Relaxed crystal structures

Rb3TaSe4 (Pmn21), relaxed in r2SCAN+rVV10:
{"group": "Pmn2_1", "cell": {"a": 10.722, "b": 7.197, "c": 7.612}, "sites": [["Rb", "2a", 0, 0.4227, 0.993], ["Rb", "4b", 0.2442, 0.1449, 0.4761], ["Ta", "2a", 0, 0.7636, 0.5538], ["Se", "2a", 0, 0.025, 0.7494], ["Se", "2a", 0, 0.8794, 0.2564], ["Se", "4b", 0.1844, 0.5891, 0.6143]]}

CsAsSeS5 (Pmn21), relaxed in r2SCAN+rVV10:
{"group": "Pmn2_1", "cell": {"a": 7.53, "b": 8.172, "c": 7.581}, "sites": [["Cs", "2a", 0, 0.0639, 0.627], ["As", "2a", 0, 0.2397, 0.1542], ["S", "2a", 0, 0.9801, 0.1142], ["Se", "2a", 0, 0.6171, 0.7962], ["S", "4b", 0.2353, 0.3046, 0.9647], ["S", "4b", 0.2248, 0.5568, 0.975]]}

CsAsSeS5 (P21/m), relaxed in r2SCAN+rVV10:
{"group": "P2_1/m", "cell": {"a": 8.544, "b": 7.361, "c": 7.955, "beta": 113.03}, "sites": [["Cs", "2e", -0.0037, 0.25, 0.2576], ["As", "2e", 0.3263, 0.25, 0.9672], ["S", "2e", 1.0558, 0.25, 0.8252], ["Se", "2e", 0.6536, 0.25, 0.5024], ["S", "4f", 0.3899, 0.5166, 0.6869], ["S", "4f", 0.6501, 0.5095, 0.8331]]}

CsAsSeS5 (Pnma), relaxed in r2SCAN+rVV10:
{"group": "Pnma", "cell": {"a": 15.957, "b": 7.487, "c": 7.814}, "sites": [["Cs", "4c", 0.7569, 0.25, 1.005], ["As", "4c", 0.9143, 0.25, 0.5334], ["S", "4c", 0.7797, 0.25, 0.5265], ["Se", "4c", 0.0712, 0.25, 0.9479], ["S", "8d", 0.9279, 0.486, 0.7249], ["S", "8d", 0.0558, 0.4774, 0.7703]]}

CsAsSeS5 (P1), relaxed in r2SCAN+rVV10:
{"group": "P1", "cell": {"a": 5.821, "b": 8.108, "c": 10.887, "alpha": 104.16, "beta": 96.55, "gamma": 104.37}, "sites": [["Cs", "1a", 0, 0, 0], ["Cs", "1a", 0.487, 0.4862, 0.4983], ["As", "1a", 0.4636, 0.0548, 0.7147], ["As", "1a", 0.961, 0.569, 0.215], ["Se", "1a", 0.1332, 0.467, 0.8846], ["Se", "1a", 0.5424, 0.505, 0.8722], ["S", "1a", 0.0129, 0.9966, 0.373], ["S", "1a", 0.0543, 0.7722, 0.4181], ["S", "1a", 0.3585, 0.5865, 0.1837], ["S", "1a", 0.3822, 0.8175, 0.7753], ["S", "1a", 0.4847, 0.8468, 0.1828], ["S", "1a", 0.5754, 0.2586, 0.9177], ["S", "1a", 0.6529, 0.9797, 0.3713], ["S", "1a", 0.8549, 0.0653, 0.6789], ["S", "1a", 0.8922, 0.3322, 0.2751], ["S", "1a", 0.9693, 0.3249, 0.6777]]}
